Relaxed point defects in BeZnHg2S4 (I-4)

Each is one defect in a periodic cell, named by the atoms that it adds and removes. Nearby atoms may have rearranged, and its site needn't be the most stable one. Unless it was free, the lattice is the bulk crystal's, which may come from another functional.

One S vacancy (Be6Hg12S23Zn6, charge +2), relaxed in r2SCAN:
47
Lattice="2.7871 -8.3613 -5.358 2.7871 8.3613 -5.358 8.3613 -2.7871 5.358" pbc="T T T"
Zn 5.574 -2.779 -8.075
S 4.109 -3.883 -6.638
S 7.078 -1.652 -6.632
S 4.094 1.698 -6.622
Hg 5.272 -0.258 -5.697
Hg 5.519 -5.58 -5.319
Be 8.346 -2.775 -5.328
Be 2.803 2.783 -5.318
S 3.871 -7.082 -4.117
S 7.259 -4.107 -4.113
S 12.815 -4.077 -4.108
S 3.84 -1.532 -4.072
S 9.433 -1.402 -4.125
S 3.936 4.114 -4.12
Hg 5.578 -2.797 -2.77
Hg 11.107 -2.779 -2.752
Hg 5.575 -8.315 -2.729
Zn 2.814 -5.599 -2.698
Zn 8.4 -5.579 -2.705
Zn 2.765 0 -2.682
Zn 8.628 -0.371 -2.292
Hg 5.263 3.021 -2.321
S 9.842 -10.052 -1.287
S 6.909 -6.686 -1.28
S 4.253 -4.459 -1.26
S 9.859 -4.459 -1.275
S 1.288 -1.115 -1.28
S 4.272 1.059 -1.255
S 6.843 -1.189 -1.227
S 9.893 1.137 -1.219
S 6.9 4.504 -1.234
Be 5.875 -5.224 -0.344
Hg 8.441 -8.363 0
Be 11.139 -5.604 -0.023
Hg 2.818 -2.71 0.007
Be 5.597 -0.004 0.016
Hg 8.409 -2.837 0.075
Hg 8.355 2.772 0.078
S 10.063 -6.9 1.25
S 6.654 -4.322 1.293
S 4.474 -1.276 1.272
S 10.052 -1.295 1.273
S 6.698 1.287 1.251
Hg 8.425 -5.6 2.646
Zn 5.564 -2.763 2.655
Hg 8.37 0.002 2.698
Be 8.343 -2.804 5.321

One S vacancy (Be6Hg12S23Zn6, charge -2), relaxed in r2SCAN:
47
Lattice="2.7871 -8.3613 -5.358 2.7871 8.3613 -5.358 8.3613 -2.7871 5.358" pbc="T T T"
Zn 5.575 -2.831 -8.06
Hg 8.171 0.021 -7.976
Zn 5.515 2.77 -7.987
S 4.078 -3.92 -6.593
S 7.038 -1.737 -6.62
S 4.182 1.663 -6.474
Hg 5.715 -5.67 -5.566
Be 8.364 -2.842 -5.419
Be 13.884 -2.779 -5.339
Hg 11.041 0.013 -5.271
Hg 5.46 5.584 -5.185
Hg 6.308 -0.06 -4.467
S 3.745 -1.441 -4.203
S 3.859 -6.999 -4.136
S 7.22 -4.099 -4.111
S 12.784 -4.127 -4.117
S 9.484 -1.591 -4.059
S 3.863 4.022 -4.081
Hg 6.656 2.699 -3.733
Hg 5.466 -2.693 -2.891
Zn 8.261 -5.592 -2.659
Zn 8.205 -0.24 -2.653
Zn 2.836 0.002 -2.646
Hg 11.107 2.789 -2.603
Zn 8.271 5.601 -2.615
Hg 11.328 -2.735 -2.54
S 4.232 -4.304 -1.353
S 4.419 1.114 -1.396
S 9.828 -4.506 -1.324
S 1.258 -1.062 -1.259
S 9.711 1.049 -1.346
S 6.778 4.39 -1.339
S 9.782 -10.006 -1.23
S 6.732 -6.628 -1.175
S 6.809 -1.262 -1.133
Be 5.57 -5.238 -0.082
Hg 8.249 2.806 -0.1
Be 11.081 -5.601 -0.001
Be 5.49 -0.021 -0.008
Be 11.154 0.032 -0.048
Hg 8.513 -2.803 0.076
S 9.963 -6.887 1.28
S 6.725 -4.158 1.279
S 4.38 -1.258 1.315
S 10.059 -1.241 1.299
S 6.606 1.284 1.283
Hg 8.319 0.023 2.678

One S vacancy (Be6Hg12S23Zn6, charge -1, atomic moments summing to 0.7 μB), relaxed in r2SCAN:
47
Lattice="2.7871 -8.3613 -5.358 2.7871 8.3613 -5.358 8.3613 -2.7871 5.358" pbc="T T T"
Zn 5.586 -2.849 -8.073
Hg 8.212 -0.002 -8.042
Zn 5.564 2.777 -8.038
S 4.072 -3.9 -6.609
S 6.999 -1.679 -6.61
S 4.058 1.734 -6.625
Hg 5.683 -5.61 -5.532
Be 8.314 -2.778 -5.4
Be 13.896 -2.796 -5.348
Hg 11.131 -0.036 -5.285
Be 2.819 2.831 -5.311
Hg 5.802 0.232 -5.118
Hg 5.46 5.519 -5.102
S 3.877 -7.012 -4.155
S 7.224 -4.075 -4.099
S 12.792 -4.101 -4.087
S 3.796 -1.478 -4.123
S 9.355 -1.414 -4.083
S 3.971 3.927 -3.947
Hg 6.625 2.012 -3.071
Hg 5.493 -2.728 -2.816
Zn 8.353 -5.57 -2.711
Hg 11.169 -2.718 -2.669
Zn 2.802 -0.013 -2.619
Hg 11.168 2.777 -2.62
Zn 8.256 5.59 -2.636
Zn 8.319 -0.033 -2.526
S 9.807 -10.047 -1.267
S 6.853 -6.681 -1.278
S 9.827 -4.458 -1.288
S 4.232 -4.413 -1.251
S 4.355 1.118 -1.344
S 6.743 4.449 -1.342
S 6.82 -1.187 -1.21
S 1.286 -1.114 -1.217
S 9.824 1.135 -1.196
Be 5.807 -5.239 -0.3
Hg 8.262 2.894 -0.098
Be 11.113 -5.578 -0.008
Be 5.499 -0.003 -0.009
Hg 8.416 -2.782 0.065
S 6.653 1.294 1.245
S 9.997 -6.877 1.257
S 6.647 -4.273 1.285
S 4.407 -1.274 1.286
S 10.041 -1.287 1.305
Hg 8.325 0.031 2.672

One Hg vacancy (Be6Hg11S24Zn6, charge -2), relaxed in r2SCAN:
47
Lattice="2.7871 -8.3613 -5.358 2.7871 8.3613 -5.358 8.3613 -2.7871 5.358" pbc="T T T"
Be 5.58 -0.013 -10.697
Zn 5.621 -2.754 -7.955
Zn 5.542 2.77 -7.952
Hg 8.214 -0.077 -7.849
S 4.075 -3.912 -6.603
S 6.981 -1.675 -6.466
S 4.191 1.682 -6.463
Be 8.347 -2.817 -5.419
Be 2.814 2.802 -5.411
Be 8.37 2.774 -5.351
Hg 5.589 -5.604 -5.337
Be 2.779 -2.771 -5.321
Hg 11.105 -0.033 -5.287
Hg 5.614 5.547 -5.327
S 3.885 -1.392 -4.253
S 7.259 1.392 -4.284
S 3.893 -7.062 -4.07
S 7.252 -4.099 -4.094
S 12.83 -4.089 -4.068
S 9.492 -1.575 -4.068
S 3.877 4.105 -4.08
Hg 5.48 -2.64 -2.87
Hg 5.653 2.633 -2.913
Zn 2.818 -0.033 -2.753
Zn 8.33 0.032 -2.782
Zn 8.36 -5.582 -2.688
Hg 11.299 -2.679 -2.504
S 9.846 -10.049 -1.252
S 6.895 -6.692 -1.274
S 9.854 -4.475 -1.287
S 4.335 -4.42 -1.302
S 1.326 -1.092 -1.257
S 6.866 -1.092 -1.308
S 4.278 1.118 -1.301
S 9.828 1.11 -1.29
S 6.846 4.419 -1.329
Hg 8.372 -2.759 -0.06
Be 5.561 -0.003 -0.028
Hg 8.376 2.833 -0.04
S 6.703 -4.247 1.242
S 10.026 -1.273 1.242
S 6.684 1.303 1.235
S 10.031 -6.899 1.268
S 4.447 -1.255 1.291
Hg 8.376 -5.557 2.682
Zn 5.562 -2.782 2.673
Hg 8.358 0.009 2.68

One interstitial S atom (Be6Hg12S25Zn6, charge -2), loosely relaxed in r2SCAN:
49
Lattice="2.7871 -8.3613 -5.358 2.7871 8.3613 -5.358 8.3613 -2.7871 5.358" pbc="T T T"
Zn 5.359 -2.845 -8.265
Hg 8.388 0.049 -7.934
S 7.085 -1.807 -6.761
S 4.29 1.601 -6.56
S 4.158 -3.873 -6.526
Hg 5.676 -0.145 -5.591
Be 8.344 -2.803 -5.423
Be 2.901 -8.222 -5.321
Hg 5.687 -5.476 -5.35
Be 2.877 -2.814 -5.306
Be 8.367 2.779 -5.285
Hg 5.648 5.493 -5.29
Hg 11.209 0.065 -5.056
S 9.447 -1.576 -4.183
S 4.054 -6.961 -4.099
S 7.29 -4.006 -4.051
S 12.92 -3.819 -4.118
S 4.003 -1.521 -4.077
S 7.298 1.408 -4.099
S 3.98 4.043 -4.144
Hg 5.499 2.576 -2.867
Zn 2.83 -5.583 -2.673
Zn 2.849 -0.103 -2.702
Zn 8.353 -0.068 -2.684
Hg 5.635 -2.715 -2.599
Hg 11.216 -2.72 -2.637
Zn 8.278 -5.496 -2.549
Hg 11.013 2.899 -2.32
S 10.37 0.604 -1.919
S 6.763 4.5 -1.435
S 4.356 -4.481 -1.252
S 9.913 -4.477 -1.252
S 4.231 1.081 -1.282
S 9.871 -9.965 -1.225
S 1.368 -1.078 -1.199
S 6.923 -1.058 -1.152
S 6.888 -6.675 -1.12
Hg 7.99 2.92 -0.183
Be 5.46 0.007 0.031
Hg 8.421 -2.842 0.101
Be 10.821 0.191 0.078
S 9.382 1.433 0.927
S 6.685 -4.26 1.325
S 10.142 -1.479 1.255
S 4.413 -1.329 1.277
S 10.116 -6.774 1.354
S 6.226 1.314 1.359
Zn 5.624 -2.717 2.698
Hg 8.172 0.048 2.672

One interstitial S atom (Be6Hg12S25Zn6, charge -1, atomic moments summing to 0.7 μB), loosely relaxed in r2SCAN:
49
Lattice="2.7871 -8.3613 -5.358 2.7871 8.3613 -5.358 8.3613 -2.7871 5.358" pbc="T T T"
Zn 5.527 -2.823 -8.089
Zn 5.571 2.776 -8.026
S 7.104 -1.766 -6.67
S 4.139 -3.902 -6.521
S 4.225 1.605 -6.546
Hg 5.654 -0.093 -5.541
Be 8.347 -2.835 -5.384
Be 2.889 -8.275 -5.346
Hg 5.636 -5.508 -5.291
Be 2.852 -2.812 -5.3
Be 8.369 2.784 -5.31
Hg 5.654 5.514 -5.332
Hg 11.199 0.044 -5.079
S 9.456 -1.604 -4.162
S 3.993 -7.001 -4.083
S 3.949 -1.481 -4.079
S 7.304 1.423 -4.103
S 4.015 4.059 -4.11
S 7.293 -4.064 -4.039
S 12.993 -3.882 -4.027
Hg 5.504 2.538 -2.829
Zn 8.34 -0.079 -2.702
Zn 2.792 -0.036 -2.707
Hg 5.599 -8.309 -2.604
Zn 8.313 -5.566 -2.57
Hg 5.592 -2.74 -2.645
Hg 11.2 -2.74 -2.647
Hg 11.013 2.902 -2.415
S 10.334 0.633 -1.919
S 6.735 4.517 -1.46
S 4.332 -4.496 -1.27
S 9.907 -4.492 -1.256
S 9.857 -9.999 -1.208
S 1.352 -1.088 -1.224
S 6.901 -1.087 -1.192
S 4.222 1.075 -1.243
S 6.891 -6.695 -1.139
Hg 8.003 2.973 -0.236
Hg 8.409 -2.848 0.01
Be 5.485 -0.03 0.026
Be 10.884 0.236 0.046
S 9.495 1.631 0.924
S 10.094 -6.785 1.341
S 6.68 -4.242 1.292
S 10.04 -1.355 1.259
S 4.411 -1.324 1.278
S 6.379 1.248 1.349
Zn 5.627 -2.715 2.684
Hg 8.235 0.035 2.681

One interstitial Hg atom (Be6Hg13S24Zn6, charge +2), loosely relaxed in r2SCAN:
49
Lattice="2.7871 -8.3613 -5.358 2.7871 8.3613 -5.358 8.3613 -2.7871 5.358" pbc="T T T"
Zn 5.706 -2.745 -7.954
S 4.184 -3.855 -6.634
S 7.105 -1.596 -6.574
S 4.19 1.587 -6.635
Be 2.87 -2.809 -5.361
Be 2.891 2.666 -5.413
Be 2.919 -8.272 -5.348
Hg 5.662 -5.493 -5.296
Be 8.352 -2.701 -5.348
Hg 5.583 -0.049 -5.307
Be 8.37 2.76 -5.316
S 4.023 -7.008 -4.105
S 3.931 -1.521 -4.064
S 9.493 -1.464 -4.1
S 7.263 1.474 -4.061
S 3.866 4.094 -4.136
S 7.33 -4.055 -4.038
S 12.973 -3.877 -3.945
Hg 5.435 2.637 -2.869
Hg 5.64 -8.342 -2.691
Zn 2.858 -5.621 -2.661
Zn 8.286 -0.05 -2.685
Hg 5.563 -2.798 -2.617
Hg 10.987 -2.738 -2.559
Zn 2.839 -0.034 -2.649
Zn 8.29 -5.591 -2.532
S 10.077 0.902 -1.502
S 6.748 4.646 -1.451
S 9.941 -10.019 -1.254
S 6.871 -6.727 -1.165
S 4.313 -4.513 -1.237
S 9.872 -4.52 -1.226
S 1.351 -1.122 -1.237
S 6.887 -1.125 -1.216
S 4.29 1.092 -1.212
Hg 9.824 2.748 -0.108
Hg 8.424 -8.392 0.015
Hg 2.841 -2.844 -0.022
Hg 8.374 -2.797 0.001
Be 5.528 -0.105 0.039
Hg 6.976 2.819 -0.007
S 10.164 -6.948 1.217
S 10.122 -1.372 1.222
S 6.709 -4.293 1.283
S 4.447 -1.38 1.28
S 6.589 1.078 1.483
Hg 8.614 -5.446 2.394
Zn 5.721 -2.744 2.665
Hg 8.639 -0.072 2.755

One interstitial Hg atom (Be6Hg13S24Zn6, charge +1, atomic moments summing to 0.7 μB), loosely relaxed in r2SCAN:
49
Lattice="2.7871 -8.3613 -5.358 2.7871 8.3613 -5.358 8.3613 -2.7871 5.358" pbc="T T T"
Zn 5.723 -2.759 -7.95
S 4.168 -3.862 -6.658
S 7.099 -1.587 -6.551
S 4.203 1.569 -6.634
Be 2.87 -2.806 -5.37
Be 2.898 2.649 -5.429
Hg 5.576 5.49 -5.352
Be 2.943 -8.257 -5.342
Hg 5.681 -5.472 -5.318
Be 8.344 -2.705 -5.346
Hg 5.592 -0.033 -5.32
Be 8.357 2.761 -5.292
S 4.053 -6.972 -4.118
S 3.924 -1.519 -4.062
S 9.504 -1.491 -4.104
S 3.85 4.06 -4.13
S 7.321 -4.045 -4.03
S 7.278 1.469 -4.031
S 13.112 -3.842 -3.89
Hg 5.482 2.677 -2.818
Hg 5.642 -8.347 -2.69
Zn 2.858 -5.615 -2.661
Hg 11.081 -2.806 -2.669
Zn 2.835 -0.017 -2.66
Zn 8.358 -0.037 -2.66
Hg 5.572 -2.78 -2.605
Zn 8.277 -5.576 -2.524
S 10.202 0.85 -1.575
S 6.641 4.682 -1.488
S 9.934 -10.04 -1.252
S 4.309 -4.508 -1.228
S 9.88 -4.501 -1.239
S 1.357 -1.11 -1.246
S 6.904 -1.099 -1.205
S 4.288 1.091 -1.221
S 6.858 -6.719 -1.143
Hg 9.741 2.753 -0.128
Hg 8.425 -8.406 0.004
Hg 8.376 -2.805 0.006
Be 5.501 -0.109 0.044
Hg 7.103 2.783 0.002
S 10.162 -6.938 1.209
S 10.102 -1.351 1.224
S 6.698 -4.282 1.296
S 4.416 -1.407 1.257
S 6.442 1.032 1.557
Hg 8.59 -5.461 2.429
Zn 5.658 -2.766 2.705
Hg 8.533 -0.012 2.669

One interstitial Zn atom (Be6Hg12S24Zn7, charge +2), relaxed in r2SCAN:
49
Lattice="2.7871 -8.3613 -5.358 2.7871 8.3613 -5.358 8.3613 -2.7871 5.358" pbc="T T T"
Be 5.58 0.006 -10.685
Zn 5.642 -2.778 -8.04
S 7.083 -1.658 -6.614
S 4.128 1.698 -6.6
S 4.204 -3.831 -6.537
Be 8.377 -2.768 -5.389
Hg 5.608 0.007 -5.377
Be 2.848 2.794 -5.373
Hg 5.654 -5.64 -5.261
Be 2.829 -2.766 -5.319
Hg 11.105 0.051 -5.291
Hg 5.607 5.562 -5.309
S 3.895 -7.038 -4.086
S 7.335 -4.099 -4.094
S 9.487 -1.501 -4.107
S 3.903 -1.431 -4.072
S 7.27 1.501 -4.133
S 3.903 4.097 -4.106
S 12.873 -4.059 -4.04
Hg 5.495 -2.937 -2.855
Zn 8.378 0.018 -2.78
Hg 5.579 -8.349 -2.681
Zn 2.808 -5.562 -2.652
Hg 11.198 -2.689 -2.68
Hg 5.581 2.774 -2.749
Zn 8.4 -5.535 -2.617
Zn 2.797 -0.036 -2.587
S 6.905 -6.666 -1.284
S 9.957 -4.471 -1.294
S 4.293 -4.446 -1.252
S 6.916 -1.115 -1.266
S 4.296 1.135 -1.287
S 9.852 1.141 -1.263
S 6.836 4.504 -1.34
S 9.789 -10.087 -1.21
S 1.31 -1.102 -1.202
Be 5.591 -5.585 -0.037
Hg 8.384 -3.028 -0.01
Be 5.544 0.01 -0.038
Hg 8.348 3.09 0.031
Zn 8.397 0.02 0.177
S 4.471 -1.26 1.242
S 10.058 -6.869 1.27
S 6.647 -4.288 1.28
S 10.007 -1.279 1.263
S 6.759 1.287 1.253
Hg 8.49 -5.408 2.569
Zn 5.553 -2.743 2.636
Hg 8.391 0.021 3.199

One interstitial Be atom (Be7Hg12S24Zn6, charge +2), relaxed in r2SCAN:
49
Lattice="2.7871 -8.3613 -5.358 2.7871 8.3613 -5.358 8.3613 -2.7871 5.358" pbc="T T T"
Be 5.584 0.025 -10.662
Zn 5.622 -2.792 -8.01
Zn 5.598 2.802 -7.978
S 7.077 -1.66 -6.603
S 4.099 1.72 -6.574
S 4.189 -3.856 -6.514
Be 8.38 -2.766 -5.377
Hg 5.595 0.009 -5.382
Hg 5.653 -5.646 -5.282
Be 2.826 -2.78 -5.301
Hg 11.113 0.043 -5.315
Be 2.795 2.802 -5.346
Hg 5.597 5.576 -5.287
S 3.902 -7.026 -4.065
S 7.351 -4.113 -4.09
S 9.489 -1.494 -4.101
S 3.891 -1.42 -4.055
S 7.264 1.498 -4.139
S 3.885 4.098 -4.095
S 12.886 -4.043 -4.01
Hg 5.489 -2.966 -2.879
Zn 8.368 0.019 -2.786
Hg 5.578 -8.353 -2.67
Zn 8.463 -5.592 -2.679
Hg 11.187 -2.683 -2.66
Hg 5.581 2.78 -2.744
Zn 2.761 0.01 -2.61
S 6.934 -6.661 -1.304
S 9.964 -4.5 -1.298
S 4.305 1.123 -1.292
S 6.838 4.517 -1.342
S 9.806 -10.068 -1.196
S 4.301 -4.434 -1.23
S 1.305 -1.084 -1.199
S 7.013 -1.082 -1.183
S 9.739 1.105 -1.171
Be 5.606 -5.594 -0.036
Hg 8.356 -3.081 -0.046
Be 5.583 0.005 -0.028
Hg 8.404 3.13 -0.013
Be 8.388 0.005 0.051
S 4.483 -1.253 1.246
S 9.861 -1.224 1.201
S 6.89 1.232 1.177
S 10.05 -6.879 1.295
S 6.639 -4.305 1.304
Hg 8.501 -5.399 2.566
Zn 5.572 -2.718 2.653
Hg 8.386 0.028 3.101

S in place of one Hg atom (Be6Hg11S25Zn6, charge +2), loosely relaxed in r2SCAN:
48
Lattice="2.7871 -8.3613 -5.358 2.7871 8.3613 -5.358 8.3613 -2.7871 5.358" pbc="T T T"
Zn 5.583 -2.736 -8.018
Hg 8.37 -0.043 -8.024
S 4.114 -3.928 -6.649
S 7.147 -1.736 -6.566
S 4.047 1.802 -6.591
Hg 11.097 -0.068 -5.382
S 5.688 0.109 -5.374
Be 8.417 -2.844 -5.33
Hg 5.473 -5.595 -5.205
S 4.52 -0.944 -4.227
S 7.081 1.38 -4.191
S 3.855 -7.13 -4.067
S 7.255 -4.136 -4.121
S 12.83 -4.095 -4.102
S 9.492 -1.546 -4.057
S 3.861 4.14 -4.127
Zn 2.764 -5.578 -2.738
Zn 8.366 -5.603 -2.698
Zn 8.357 -0.09 -2.678
Zn 8.353 5.556 -2.69
Hg 11.266 -2.754 -2.635
Zn 2.745 0.257 -2.579
Hg 5.389 2.886 -2.579
Hg 5.864 -2.906 -2.471
S 9.838 -10.068 -1.273
S 6.87 -6.7 -1.284
S 4.235 -4.44 -1.34
S 9.842 -4.447 -1.299
S 1.339 -1.1 -1.344
S 9.819 1.134 -1.341
S 6.887 4.432 -1.276
S 6.915 -1.095 -1.181
S 4.275 1.149 -1.169
Be 10.883 -5.903 -0.348
Be 5.51 -5.613 -0.13
Hg 2.787 -2.76 0.005
Be 5.572 -0.009 0.047
Be 11.081 0.071 -0.017
Hg 8.368 2.764 0.015
Hg 8.333 -2.902 0.108
S 10.027 -6.865 1.219
S 6.558 -4.371 1.24
S 10.015 -1.309 1.208
S 4.459 -1.318 1.263
S 6.692 1.284 1.276
Hg 8.353 -5.532 2.632
Hg 8.334 -0.046 2.658
Be 8.359 -2.822 5.32

S in place of one Hg atom (Be6Hg11S25Zn6, charge +1, atomic moments summing to 0.7 μB), loosely relaxed in r2SCAN:
48
Lattice="2.7871 -8.3613 -5.358 2.7871 8.3613 -5.358 8.3613 -2.7871 5.358" pbc="T T T"
Zn 5.583 -2.771 -8.103
Hg 8.289 -0.076 -7.966
S 4.118 -3.925 -6.681
S 7.114 -1.833 -6.68
S 3.992 1.796 -6.729
Be 8.38 -2.828 -5.396
Hg 11.101 -0.068 -5.363
Hg 5.478 -5.561 -5.183
S 5.74 0.162 -5.051
S 12.836 -4.108 -4.164
S 3.87 4.099 -4.196
S 3.861 -7.122 -4.097
S 7.249 -4.106 -4.112
S 9.445 -1.531 -4.101
S 4.468 -1.018 -4.036
S 7.109 1.433 -3.99
Zn 2.746 -5.593 -2.753
Zn 8.318 -5.598 -2.692
Hg 11.264 -2.766 -2.702
Zn 8.386 -0.104 -2.63
Zn 2.875 0.193 -2.649
Hg 5.772 -2.854 -2.504
Hg 5.347 2.955 -2.538
S 1.374 -1.081 -1.373
S 9.842 -10.059 -1.293
S 6.836 -6.714 -1.272
S 4.227 -4.467 -1.326
S 9.835 -4.447 -1.334
S 9.815 1.159 -1.324
S 6.914 4.437 -1.261
S 6.937 -1.11 -1.14
S 4.275 1.183 -1.134
Be 10.892 -5.888 -0.389
Be 5.513 -5.602 -0.097
Be 11.105 0.033 -0.104
Hg 2.796 -2.745 0.016
Hg 8.334 2.745 0.001
Hg 8.368 -2.901 0.118
Be 5.583 0.005 0.05
S 10.047 -6.844 1.185
S 6.579 -4.363 1.249
S 10.062 -1.314 1.198
S 4.453 -1.294 1.267
S 6.684 1.285 1.306
Hg 8.379 -0.069 2.63
Hg 8.379 -5.543 2.653
Zn 5.554 -2.794 2.654
Be 8.375 -2.818 5.284

S in place of one Zn atom (Be6Hg12S25Zn5, charge +4), loosely relaxed in r2SCAN:
48
Lattice="2.7871 -8.3613 -5.358 2.7871 8.3613 -5.358 8.3613 -2.7871 5.358" pbc="T T T"
Zn 5.565 -2.816 -8.055
Hg 8.572 -0.142 -7.797
S 4.264 1.766 -6.861
S 4.118 -3.976 -6.644
S 7.068 -1.746 -6.629
Hg 5.825 -5.414 -5.559
Be 13.733 -2.763 -5.401
Hg 11.07 -0.155 -5.38
Be 2.953 -2.858 -5.344
Be 8.381 -2.823 -5.329
Be 8.362 2.631 -5.337
Hg 5.709 -0.17 -5.204
Hg 5.342 5.808 -5.184
S 12.824 -4.118 -4.11
S 3.884 -1.483 -4.085
S 7.209 1.464 -4.088
S 3.939 4.09 -4.121
S 7.313 -4.111 -4.018
S 9.455 -1.525 -4.021
S 3.812 -6.879 -3.894
Hg 10.947 -3.123 -2.828
Hg 5.7 -2.642 -2.818
S 2.815 -5.581 -2.679
Zn 8.336 -0.006 -2.654
Zn 2.792 0.081 -2.724
Zn 8.302 5.584 -2.718
Zn 8.419 -5.635 -2.643
Hg 5.611 2.82 -2.635
Hg 10.829 3.085 -2.485
S 4.119 -4.538 -1.434
S 9.82 -9.975 -1.329
S 1.239 -0.925 -1.279
S 4.277 1.101 -1.281
S 9.844 1.147 -1.32
S 6.937 -6.7 -1.197
S 6.876 -1.11 -1.234
S 6.896 4.48 -1.248
S 9.852 -4.612 -1.108
Be 11.159 0.175 -0.059
Hg 8.396 -2.775 -0.029
Be 5.568 0.013 -0.018
Hg 8.284 2.738 0.001
S 6.571 -4.217 1.122
S 10.164 -1.289 1.087
S 4.424 -1.295 1.199
S 6.676 1.258 1.274
S 10.12 -7.006 1.496
Hg 8.442 -0.049 2.528

S in place of one Zn atom (Be6Hg12S25Zn5, charge +2), loosely relaxed in r2SCAN:
48
Lattice="2.7871 -8.3613 -5.358 2.7871 8.3613 -5.358 8.3613 -2.7871 5.358" pbc="T T T"
Zn 5.561 -2.826 -8.053
Hg 8.565 -0.121 -7.825
S 5.596 2.619 -7.849
S 4.036 -3.898 -6.664
S 7.079 -1.758 -6.647
S 4.259 1.493 -6.538
Hg 5.657 -5.404 -5.524
Be 8.387 -2.819 -5.361
Be 13.778 -2.797 -5.401
Be 8.366 2.649 -5.354
Be 2.818 2.84 -5.395
Hg 5.345 5.754 -5.188
Hg 5.744 -0.235 -5.11
S 9.467 -1.434 -4.151
S 7.264 -4.081 -4.066
S 12.842 -4.132 -4.131
S 3.832 -1.497 -4.074
S 3.928 4.043 -4.089
S 7.267 1.444 -4.045
S 3.851 -7.004 -3.797
Hg 11.113 -2.815 -2.897
Hg 5.608 -2.706 -2.772
Zn 8.416 -5.566 -2.684
Zn 2.779 0.071 -2.699
Zn 8.346 5.558 -2.677
Zn 8.414 -0.023 -2.629
Hg 5.626 2.775 -2.616
S 9.871 -4.344 -1.36
S 9.804 -9.999 -1.276
S 6.904 -6.651 -1.284
S 4.139 -4.66 -1.29
S 6.847 -1.102 -1.261
S 1.252 -0.969 -1.259
S 9.943 1.126 -1.32
S 4.223 1.132 -1.23
S 6.911 4.439 -1.229
Be 11.094 -5.48 -0.118
Hg 8.32 -2.827 -0.004
Be 5.55 0.007 -0.01
Hg 8.375 2.688 -0.022
Hg 8.429 -8.297 0.101
S 9.928 -6.628 1.089
S 10.081 -1.305 1.148
S 6.57 -4.252 1.177
S 4.446 -1.34 1.213
S 6.671 1.279 1.252
Hg 8.356 -5.464 2.598
Hg 8.367 -0.058 2.601

S in place of one Zn atom (Be6Hg12S25Zn5, charge +3, atomic moments summing to 0.7 μB), loosely relaxed in r2SCAN:
48
Lattice="2.7871 -8.3613 -5.358 2.7871 8.3613 -5.358 8.3613 -2.7871 5.358" pbc="T T T"
Zn 5.574 -2.843 -8.042
Hg 8.506 -0.069 -7.799
S 5.682 2.756 -7.808
S 4.063 -3.927 -6.662
S 4.319 1.645 -6.651
S 7.067 -1.752 -6.631
Hg 5.68 -5.414 -5.477
Be 8.369 -2.827 -5.351
Hg 11.157 -0.097 -5.364
Be 2.831 2.888 -5.393
Be 8.384 2.655 -5.303
Hg 5.721 -0.183 -5.163
Hg 5.366 5.778 -5.133
S 12.856 -4.152 -4.139
S 3.861 -1.494 -4.082
S 9.444 -1.471 -4.099
S 3.943 4.054 -4.079
S 7.269 -4.084 -4.035
S 7.258 1.438 -4.031
S 3.854 -6.86 -3.718
Hg 11.068 -2.932 -2.965
Hg 5.611 -2.707 -2.755
Zn 8.416 -5.572 -2.67
Zn 2.786 0.072 -2.715
Zn 8.292 5.559 -2.695
Zn 8.372 -0.031 -2.599
Hg 5.606 2.754 -2.603
S 9.83 -10.02 -1.347
S 9.879 -4.402 -1.291
S 1.271 -1.033 -1.316
S 9.921 1.125 -1.321
S 6.947 -6.662 -1.215
S 4.22 -4.55 -1.184
S 6.826 -1.103 -1.238
S 4.208 1.123 -1.222
S 6.893 4.444 -1.23
Be 10.903 5.388 -0.227
Be 11.181 -5.515 -0.094
Hg 8.339 2.682 -0.053
Hg 8.336 -2.782 -0.029
Be 5.536 0.018 0.008
S 9.869 -6.689 1.038
S 10.122 -1.306 1.118
S 6.589 -4.23 1.186
S 4.419 -1.287 1.257
S 6.665 1.281 1.266
Hg 8.421 -0.036 2.532
Hg 8.293 -5.483 2.609

S in place of one Be atom (Be5Hg12S25Zn6, charge +2), loosely relaxed in r2SCAN:
48
Lattice="2.7871 -8.3613 -5.358 2.7871 8.3613 -5.358 8.3613 -2.7871 5.358" pbc="T T T"
Zn 5.703 -2.781 -7.995
Zn 5.6 2.835 -7.955
Hg 8.557 -0.234 -7.942
S 4.117 -3.848 -6.643
S 7.052 -1.634 -6.553
S 4.068 1.695 -6.615
Hg 5.803 -5.427 -5.657
Be 2.79 -2.81 -5.323
Be 8.362 -2.763 -5.315
Hg 5.515 0.047 -5.282
Be 8.318 2.785 -5.341
S 13.082 -2.086 -4.585
S 3.859 -7.106 -4.083
S 7.266 -4.051 -4.073
S 12.733 -4.057 -4.122
S 3.904 -1.51 -4.102
S 9.517 -1.465 -4.106
S 7.247 1.469 -4.088
S 3.878 4.135 -4.129
Hg 5.514 2.78 -2.798
Zn 8.356 -5.551 -2.696
Hg 5.582 -2.76 -2.669
Zn 8.363 -0.02 -2.682
Zn 8.332 5.437 -2.678
Zn 2.775 -0.09 -2.649
Hg 10.874 -2.748 -2.37
S 6.762 -6.619 -1.371
S 4.3 1.064 -1.261
S 9.869 1.107 -1.282
S 6.813 4.464 -1.262
S 9.865 -9.982 -1.244
S 9.765 -4.548 -1.163
S 4.288 -4.443 -1.233
S 1.305 -1.054 -1.217
S 6.894 -1.105 -1.249
Hg 8.162 2.61 -0.337
Hg 2.779 -2.72 -0.201
Be 5.605 -0.03 0.03
Be 11.134 0.004 0.024
Hg 8.183 -8.088 0.072
Hg 8.255 -2.788 0.115
S 10.066 -1.364 1.249
S 10.066 -6.922 1.259
S 6.696 -4.366 1.312
S 4.548 -1.385 1.258
S 6.663 1.284 1.303
Hg 8.552 0.152 2.462
Hg 8.511 -5.51 2.764
